Relaxed crystal structures

Co4Ni8Ga (C2/m), relaxed in r2SCAN:
{"group": "B112/m", "cell": {"a": 14.466, "b": 5.494, "c": 3.535, "gamma": 94.92}, "sites": [["Ga", "2a", 0, 0, 0], ["Ni", "4i", 0.5391, 0.3132, 0], ["Co", "4i", 0.0788, 0.6106, 0], ["Ni", "4i", 0.6173, 0.921, 0], ["Ni", "4i", 0.1559, 0.2348, 0], ["Ni", "4i", 0.6915, 0.5374, 0], ["Co", "4i", 0.231, 0.8502, 0]]}
